Relaxed surfaces of Na2SbBr5 (C2)

Miller indices refer to the conventional cell with roughly a = 13.8 Å, b = 5.9 Å, c = 9.1 Å, beta = 129.4°. A slab's termination, or an adsorbate's site, needn't be the most stable one. Unless it was free, the lattice is the bulk crystal's, which may come from another functional.

A (001) slab (10 Br, 4 Na and 2 Sb atoms), relaxed in r2SCAN+rVV10:
16
Lattice="5.8623 0 0 -2.9311 6.5724 0 0 0 26.2337" pbc="T T F"
Br 0.007 5.164 7.418
Na -0.013 2.517 8.469
Br 2.922 2.31 8.607
Sb -0.002 6.32 9.855
Br 2.687 6.382 9.87
Br 0.005 3.83 11.086
Na 2.931 3.648 11.288
Br 2.922 1.012 12.362
Br 2.922 4.907 13.871
Na 2.931 2.271 14.946
Br 0.005 2.09 15.148
Br -0.244 6.11 16.364
Sb 2.929 6.171 16.379
Br 2.922 3.609 17.627
Na -0.013 3.403 17.765
Br 0.007 0.755 18.816
